Relaxed point defects in BaSn3O4 (P-62c)

Each is one defect in a periodic cell, named by the atoms that it adds and removes. Nearby atoms may have rearranged, and its site needn't be the most stable one. Unless it was free, the lattice is the bulk crystal's, which may come from another functional.

One interstitial N atom (Ba6NO24Sn18, charge -3), loosely relaxed in r2SCAN:
49
Lattice="7.7064 0 -6.069 -3.8532 6.6739 -6.069 3.8532 6.6739 6.069" pbc="T T T"
N 3.854 6.675 -10.694
Sn 1.912 5.51 -7.655
Sn 5.83 5.571 -7.659
Sn 3.825 8.938 -7.664
O 6.199 2.438 -6.105
O 2.35 4.168 -6.146
O 6.768 6.598 -6.132
O -0.985 6.747 -6.101
O 2.473 9.239 -6.136
O 6.353 10.825 -6.111
Sn 5.856 0.953 -4.577
Ba 7.717 4.349 -4.59
Sn 3.702 4.363 -4.584
Ba -0.09 4.488 -4.587
Sn 5.93 7.703 -4.589
Sn -2.1 7.793 -4.578
Sn 1.941 7.963 -4.593
Ba 3.951 11.185 -4.591
Sn 7.805 11.272 -4.581
O 3.662 2.318 -4.514
O 7.723 8.691 -4.539
O 0.195 9.031 -4.55
O 6.268 2.472 -3.079
O 2.282 4.233 -3.071
O 6.753 6.533 -3.081
O -0.986 6.68 -3.079
O 2.529 9.268 -3.082
O 6.294 10.865 -3.079
Ba 3.841 2.212 -1.564
Ba -0.004 8.923 -1.577
Ba 7.733 8.896 -1.574
Sn -0.078 2.241 -1.507
O -0.052 4.411 -1.521
O 7.761 4.426 -1.533
Sn 1.799 5.506 -1.536
Sn 5.895 5.49 -1.536
Sn 9.652 5.489 -1.508
Sn 3.859 9.021 -1.541
O 3.856 11.167 -1.511
Sn 1.992 12.278 -1.506
O 2.428 4.197 -0.073
O 6.723 6.678 -0.069
O 2.424 9.138 -0.068
Sn 3.826 4.424 1.465
Sn 1.904 7.82 1.467
Sn 5.832 7.773 1.475
O 2.457 4.214 3.018
O 6.695 6.668 3.013
O 2.432 9.114 3.008

One interstitial N atom (Ba6NO24Sn18, charge -1), loosely relaxed in r2SCAN:
49
Lattice="7.7064 0 -6.069 -3.8532 6.6739 -6.069 3.8532 6.6739 6.069" pbc="T T T"
Sn 1.931 5.441 -7.607
Sn 5.874 5.613 -7.564
Sn 3.78 9.065 -7.581
O 2.36 9.23 -6.052
O 6.225 2.596 -6.04
O 2.353 4.119 -6.049
O 6.788 6.688 -6.048
O -0.857 6.762 -6.03
O 5.984 10.79 -5.916
Sn 7.612 11.134 -4.666
Sn 5.73 1.236 -4.559
Sn 5.892 7.856 -4.577
O 7.742 8.943 -4.613
Ba 3.802 11.179 -4.584
O 3.834 2.251 -4.516
Sn 3.76 4.395 -4.549
Ba -0.023 4.472 -4.508
Ba 7.69 4.526 -4.465
Sn -1.825 7.81 -4.494
Sn 1.897 7.91 -4.533
O 0.006 8.931 -4.497
O 6.208 2.544 -3.033
O 2.373 4.161 -3.018
O -0.919 6.668 -3.033
O 6.751 6.762 -3.032
O 2.402 9.235 -3.019
O 6.19 10.741 -2.993
Ba 7.726 8.905 -1.562
Sn -0.08 2.328 -1.47
Ba 3.887 2.311 -1.494
O -0.009 4.471 -1.505
O 7.62 4.477 -1.532
Sn 1.878 5.482 -1.488
Sn 5.874 5.634 -1.524
Ba 0.048 8.946 -1.482
Sn 3.815 9.013 -1.528
O 3.816 11.175 -1.488
Sn 2.15 12.393 -1.459
Sn 9.916 5.497 -1.443
N 0.435 11.607 -0.999
O 2.388 4.137 0.001
O 6.729 6.738 0.016
O 2.482 9.209 0.037
Sn 5.847 7.847 1.504
Sn 1.911 7.908 1.53
Sn 3.728 4.402 1.575
O 2.272 4.123 3.001
O 6.729 6.737 3.049
O 2.411 9.234 3.049

One interstitial N atom (Ba6NO24Sn18, charge +1), loosely relaxed in r2SCAN:
49
Lattice="7.7064 0 -6.069 -3.8532 6.6739 -6.069 3.8532 6.6739 6.069" pbc="T T T"
Sn 1.961 5.436 -7.624
Sn 5.791 5.568 -7.619
Sn 3.749 8.998 -7.554
O 6.272 2.521 -6.076
O 2.375 4.095 -6.102
O -0.925 6.615 -6.104
O 2.339 9.29 -6.078
O 6.53 6.723 -6.011
O 6.22 10.81 -6.049
O -0.093 8.882 -4.679
O 7.778 8.892 -4.653
Ba 7.701 4.415 -4.571
Ba 0.026 4.469 -4.609
Sn -1.857 7.727 -4.615
Sn 1.93 7.938 -4.554
Sn 7.66 11.066 -4.583
Ba 3.867 11.217 -4.626
Sn 5.761 1.217 -4.53
O 3.874 2.254 -4.546
Sn 3.751 4.395 -4.546
Sn 6.073 7.759 -4.382
N 4.276 8.355 -3.684
O 6.261 2.558 -3.035
O 2.341 4.159 -3.046
O -1.005 6.684 -3.02
O 6.951 6.67 -2.974
O 1.931 9.388 -3.002
O 6.345 10.75 -3.03
Sn 3.564 9.112 -1.9
O 3.871 11.118 -1.675
Sn 1.991 12.291 -1.577
Ba 3.84 2.235 -1.501
Sn -0.032 2.355 -1.535
O -0.061 4.51 -1.476
O 7.706 4.467 -1.478
Sn 1.858 5.489 -1.532
Sn 9.611 5.46 -1.538
Sn 5.907 5.587 -1.505
Ba -0.175 8.864 -1.532
Ba 7.845 8.927 -1.449
O 2.711 9.042 -0.1
O 2.33 4.157 -0.03
O 6.763 6.76 -0.04
Sn 3.75 4.327 1.496
Sn 2.028 7.835 1.487
Sn 5.887 7.821 1.514
O 2.348 4.1 3.032
O 6.778 6.705 3.01
O 2.448 9.217 2.964

One interstitial N atom (Ba6NO24Sn18, charge -2, atomic moments summing to 0.7 μB), loosely relaxed in r2SCAN:
49
Lattice="7.7064 0 -6.069 -3.8532 6.6739 -6.069 3.8532 6.6739 6.069" pbc="T T T"
N 3.927 6.853 -10.64
Sn 5.851 5.566 -7.662
Sn 1.904 5.519 -7.641
Sn 3.776 8.937 -7.637
O 6.195 2.471 -6.108
O 2.354 4.166 -6.142
O 6.77 6.594 -6.124
O -0.921 6.698 -6.111
O 2.398 9.226 -6.114
O 6.363 10.924 -6.083
Sn 5.854 1.021 -4.583
O 3.713 2.295 -4.552
Ba -0.05 4.405 -4.586
Sn 3.729 4.357 -4.594
Ba 7.673 4.369 -4.586
Sn -1.89 7.725 -4.576
Sn 5.931 7.718 -4.587
Sn 1.894 7.926 -4.58
O 7.73 8.721 -4.573
O 0.044 8.931 -4.57
Ba 3.953 11.186 -4.591
Sn 7.827 11.346 -4.579
O 6.234 2.498 -3.07
O 2.325 4.19 -3.063
O 6.762 6.555 -3.079
O -0.909 6.675 -3.065
O 2.414 9.256 -3.071
O 6.343 10.936 -3.096
Ba 3.851 2.22 -1.612
Ba 7.726 8.921 -1.595
Sn 3.823 8.998 -1.582
O 3.859 11.144 -1.562
Sn -0.082 2.236 -1.508
O -0.042 4.406 -1.548
O 7.731 4.423 -1.51
Sn 1.82 5.475 -1.533
Sn 5.879 5.513 -1.538
Sn 9.611 5.496 -1.539
Ba 0.002 8.957 -1.473
Sn 2.008 12.26 -1.532
O 6.735 6.675 -0.068
O 2.439 9.135 -0.061
O 2.37 4.14 -0.043
Sn 3.768 4.38 1.48
Sn 1.902 7.811 1.469
Sn 5.854 7.775 1.461
O 2.397 4.153 3.022
O 6.71 6.668 3.001
O 2.43 9.108 3.004

One interstitial N atom (Ba6NO24Sn18, atomic moments summing to 0.7 μB), loosely relaxed in r2SCAN:
49
Lattice="7.7064 0 -6.069 -3.8532 6.6739 -6.069 3.8532 6.6739 6.069" pbc="T T T"
Sn 1.968 5.488 -7.598
Sn 5.88 5.601 -7.575
Sn 3.777 9.064 -7.581
O 2.4 4.142 -6.076
O 6.784 6.68 -6.058
O 6.203 2.583 -6.05
O -0.818 6.753 -6.006
O 2.367 9.267 -6.049
O 5.89 10.732 -5.946
Sn 7.528 11.061 -4.778
Sn 5.874 7.817 -4.583
O 7.732 8.955 -4.649
Ba 3.748 11.198 -4.552
Sn 5.729 1.239 -4.548
O 3.824 2.235 -4.493
Sn 3.792 4.386 -4.545
Ba 0.046 4.467 -4.495
Ba 7.692 4.511 -4.486
Sn -1.806 7.823 -4.498
Sn 1.915 7.928 -4.539
O 0.014 8.933 -4.5
O 6.303 10.852 -3.055
O 6.21 2.56 -3.036
O 2.39 4.176 -3.02
O -0.921 6.656 -3.045
O 6.771 6.766 -3.039
O 2.386 9.253 -3.002
O 7.641 4.495 -1.565
Ba 7.722 8.917 -1.555
Sn -0.098 2.326 -1.478
Ba 3.885 2.317 -1.501
O 0.001 4.468 -1.501
Sn 1.89 5.488 -1.483
Sn 5.876 5.643 -1.537
Ba 0.036 8.89 -1.516
Sn 3.815 9.007 -1.527
O 3.858 11.175 -1.515
Sn 9.772 5.464 -1.446
Sn 2.175 12.36 -1.387
N 0.422 11.623 -0.818
O 2.398 4.147 0.015
O 6.724 6.73 0.025
O 2.487 9.227 0.032
Sn 5.832 7.839 1.511
Sn 1.923 7.918 1.524
Sn 3.742 4.4 1.573
O 2.323 4.106 3.039
O 2.393 9.26 3.034
O 6.639 6.703 3.086
